Relaxed point defects in Ti5MoN6 (C2/m)

Each is one defect in a periodic cell, named by the atoms that it adds and removes. Nearby atoms may have rearranged, and its site needn't be the most stable one. Unless it was free, the lattice is the bulk crystal's, which may come from another functional.

P in place of one Ti atom (Mo8N48PTi39), relaxed in r2SCAN:
96
Lattice="-3.4411 0 9.7811 10.4048 0 0.0003 -5.2024 9.0152 -0.0002" pbc="T T T"
Ti 5.25 0 0.022
Ti 7.809 1.497 0.032
P 0.288 2.874 0.039
Ti -2.535 4.51 0.023
Ti 2.581 7.565 0.023
Ti 5.185 3.056 0.065
Ti 2.668 4.54 0.098
Ti 5.177 5.958 0.065
N 0.807 1.645 1.113
N 0.791 4.336 1.092
N 8.746 0.014 1.168
N 6.05 1.553 1.228
N 3.425 2.919 1.177
N -1.733 2.971 1.218
N 6.161 4.517 1.19
N -1.743 6.075 1.171
N 3.441 6.088 1.223
N 0.836 7.434 1.196
N -4.338 7.49 1.208
N -1.692 9.007 1.207
Mo 4.354 4.492 2.361
Ti -0.869 7.505 2.43
Ti 4.305 7.54 2.426
Mo 1.78 8.986 2.388
Ti -0.906 1.493 2.461
Ti 4.297 1.524 2.455
Ti 1.812 3.008 2.503
Ti 6.914 3.046 2.463
Mo -0.951 4.525 2.47
Ti -3.416 5.984 2.456
Ti 1.759 6.058 2.473
Mo -3.447 9.011 2.517
N -0.066 0.003 3.679
N 5.189 0.003 3.667
N 7.813 1.546 3.68
N 2.661 1.581 3.714
N 0.031 2.986 3.669
N 5.217 2.984 3.709
N -2.68 4.496 3.726
N 2.589 4.522 3.68
N 0.047 6.043 3.694
N 5.223 6.038 3.664
N -2.552 7.452 3.677
N 2.63 7.471 3.708
Ti 3.431 0.02 4.817
Ti 0.908 1.458 4.808
Ti -4.295 7.571 4.819
Ti -1.705 0.005 4.914
Ti 6.068 1.453 4.916
Ti -1.691 3.057 4.877
Ti 0.909 4.498 4.95
Ti -1.704 5.927 4.876
Ti 3.47 5.955 4.924
Ti 0.858 7.551 4.907
Ti 3.464 3.068 4.981
Ti -4.283 4.512 4.96
N -3.484 6.124 6.044
N 1.765 0.009 6.104
N 4.332 1.522 6.11
N -0.874 1.552 6.088
N 1.694 2.928 6.082
N -3.461 2.952 6.111
N -0.81 4.502 6.118
N 4.44 4.52 6.101
N 1.723 6.065 6.106
N -6.079 7.478 6.082
N -0.863 7.503 6.101
N 1.798 9.003 6.053
Ti -2.617 1.429 7.313
Ti 2.592 1.531 7.339
Ti 0.067 2.986 7.304
Mo 2.646 4.481 7.273
Mo -2.651 4.601 7.289
Ti -5.167 6.025 7.311
Ti -2.56 7.492 7.315
Ti 2.597 7.543 7.322
Mo -0.041 0 7.374
Mo 5.294 0.019 7.365
Ti 5.226 3.023 7.36
Ti 0.005 5.989 7.357
N 3.477 0.006 8.559
N 0.946 1.539 8.585
N 3.514 2.972 8.593
N -4.353 4.513 8.581
N 0.866 4.487 8.569
N -1.672 6.039 8.596
N 3.508 6.039 8.558
N 0.903 7.425 8.589
N -4.277 7.48 8.559
N -7.001 9.006 8.6
N 6.21 1.72 8.711
N -1.85 2.998 8.681
Ti -0.74 1.4 9.709
Ti -3.433 5.977 9.715
Ti -6.035 7.554 9.73
Ti 1.702 8.984 9.696

P in place of one Mo atom (Mo7N48PTi40), relaxed in r2SCAN:
96
Lattice="-3.4411 0 9.7811 10.4048 0 0.0003 -5.2024 9.0152 -0.0002" pbc="T T T"
Ti 2.579 1.439 0.03
Ti 5.199 3.063 0.023
Ti 5.214 5.956 0.011
Ti -2.625 7.558 0.026
Ti -2.575 4.511 0.05
Ti 2.624 4.509 0.067
N 3.545 0 1.15
N 8.693 0.001 1.194
N 0.839 1.539 1.207
N 6.068 1.523 1.209
N 3.471 2.936 1.19
N -1.751 2.964 1.19
N 6.095 4.506 1.225
N -1.741 6.039 1.208
N 3.468 6.084 1.169
N -4.348 7.491 1.209
N 0.86 7.484 1.205
N 0.769 4.51 1.352
Mo 1.817 0.025 2.423
Ti -0.931 1.477 2.396
Ti 4.324 1.465 2.43
Ti 1.836 2.959 2.45
Ti 6.98 3.024 2.432
Mo 4.271 4.513 2.448
Ti -3.441 5.981 2.433
Ti -0.924 7.545 2.386
Ti 4.334 7.508 2.44
Ti 1.847 6.053 2.454
Mo 1.746 9.007 2.521
P -0.478 4.512 2.615
N -0.013 3.138 3.586
N -0.016 5.889 3.58
N -0.003 0.023 3.665
N 2.64 1.558 3.723
N 7.857 1.582 3.691
N 5.235 2.975 3.676
N -2.616 4.513 3.708
N 2.55 4.505 3.717
N 5.241 6.038 3.697
N -2.578 7.455 3.693
N 2.675 7.451 3.711
N -0.061 8.991 3.684
Ti 6.117 1.442 4.823
Ti 0.918 7.554 4.83
Ti 3.439 9.011 4.832
Ti 3.459 0.006 4.851
Ti 0.87 1.454 4.926
Ti 3.511 3.055 4.898
Ti -4.302 4.505 4.947
Ti 3.504 5.952 4.914
Ti -4.344 7.576 4.904
Ti -1.79 3.071 4.966
Ti 0.971 4.514 5.021
Ti -1.78 5.971 4.96
N 6.959 0.001 6.1
N -0.875 1.546 6.07
N 4.339 1.524 6.095
N -3.524 2.932 6.084
N 1.733 2.94 6.117
N -0.757 4.516 6.095
N 4.407 4.503 6.089
N -3.503 6.071 6.108
N 1.726 6.094 6.096
N -6.076 7.499 6.094
N -0.858 7.466 6.065
N -3.383 9.011 6.067
Mo -2.556 4.487 7.249
Mo 0.077 0.039 7.312
Ti 2.603 1.472 7.32
Ti -2.566 1.562 7.332
Ti 5.214 3.033 7.335
Mo 2.643 4.525 7.296
Ti -5.218 5.979 7.341
Ti -2.566 7.518 7.33
Ti 2.613 7.518 7.327
Ti -0.019 3.002 7.379
Ti 0.022 6.035 7.375
Mo -0.036 8.972 7.386
N -1.744 0.021 8.544
N 6.103 1.532 8.554
N 0.909 1.576 8.594
N -1.696 2.992 8.61
N 3.506 2.969 8.573
N -4.327 4.506 8.567
N 0.858 4.513 8.575
N -1.705 6.024 8.58
N 3.516 6.054 8.593
N -4.313 7.473 8.56
N 0.938 7.456 8.59
N -1.805 9.013 8.579
Ti 1.75 0.017 9.732
Ti 4.373 1.456 9.736
Ti -0.815 7.584 9.731
Ti 1.754 8.995 9.749
Ti -3.471 3.001 9.758
Ti -3.48 6.02 9.757

P in place of one N atom (Mo8N47PTi40), relaxed in r2SCAN:
96
Lattice="-3.4411 0 9.7811 10.4048 0 0.0003 -5.2024 9.0152 -0.0002" pbc="T T T"
Ti 2.644 4.507 0.049
Ti 5.187 3.059 0.053
Ti -2.567 4.518 0.068
Ti 5.174 5.945 0.068
P 0.875 1.475 1.219
N 6.055 1.525 1.221
N -1.771 2.969 1.21
N 3.454 2.955 1.186
N 6.152 4.51 1.193
N 0.878 4.552 1.221
N -1.745 6.073 1.195
N 3.437 6.065 1.211
N -4.339 7.465 1.232
N 0.852 7.499 1.203
N -1.694 9.003 1.204
N 3.486 8.995 1.16
Ti 4.301 1.513 2.431
Mo 4.396 4.511 2.409
Ti 1.75 6.048 2.43
Ti -0.886 7.49 2.44
Ti 4.306 7.521 2.426
Mo 6.993 0.01 2.493
Ti -1.06 1.466 2.485
Ti 6.905 3.032 2.457
Ti 1.85 3.147 2.508
Mo -0.928 4.522 2.515
Ti -3.444 5.974 2.463
Mo -3.374 8.935 2.651
N 5.167 0.001 3.678
N 2.666 1.598 3.722
N 7.777 1.586 3.748
N 0.036 2.985 3.699
N 5.216 2.97 3.707
N -2.679 4.488 3.723
N 2.623 4.562 3.712
N 0.066 6.036 3.698
N 5.231 6.056 3.697
N -2.521 7.354 3.733
N 2.64 7.45 3.718
N -5.266 9.003 3.697
Ti 0.893 1.459 4.816
Ti -1.681 5.938 4.842
Ti -4.289 7.546 4.841
Ti -1.769 9.001 4.816
Ti 6.071 1.471 4.882
Ti -1.69 3.058 4.867
Ti -4.295 4.512 4.93
Ti 3.454 5.971 4.948
Ti 0.868 7.555 4.866
Ti 3.447 9.006 4.859
Ti 3.467 3.054 4.967
Ti 0.933 4.506 4.974
N 1.779 0.003 6.095
N -0.865 1.526 6.079
N 4.35 1.516 6.12
N 1.726 2.943 6.081
N -3.471 2.961 6.108
N -0.843 4.489 6.119
N 4.438 4.524 6.074
N -3.465 6.058 6.102
N 1.713 6.064 6.093
N -6.062 7.508 6.116
N -0.866 7.476 6.096
N 1.778 9.013 6.073
Ti -2.589 1.486 7.311
Ti 2.596 1.516 7.311
Ti 0.065 2.966 7.321
Ti 5.212 3.066 7.345
Mo 2.672 4.509 7.279
Ti -5.201 5.999 7.339
Ti 0.032 5.985 7.331
Ti -2.575 7.507 7.317
Ti 2.555 7.499 7.308
Mo 0.032 0.031 7.412
Mo -2.651 4.513 7.407
Mo 0.073 8.987 7.399
N -1.657 2.976 8.548
N -6.999 8.987 8.539
N 3.448 0 8.552
N 1.019 1.582 8.573
N 6.096 1.599 8.554
N 3.515 2.981 8.584
N 0.883 4.49 8.554
N -4.435 4.56 8.579
N -1.676 6.039 8.576
N 3.496 6.051 8.581
N 0.895 7.356 8.573
N -4.285 7.459 8.57
Ti -0.713 1.429 9.574
Ti 1.624 8.944 9.58
Ti 1.753 0.006 9.736
Ti -3.424 3.166 9.653
Ti -3.419 5.972 9.728
Ti -0.847 7.538 9.728
Ti -6.049 7.562 9.74
Ti 4.344 1.467 9.765
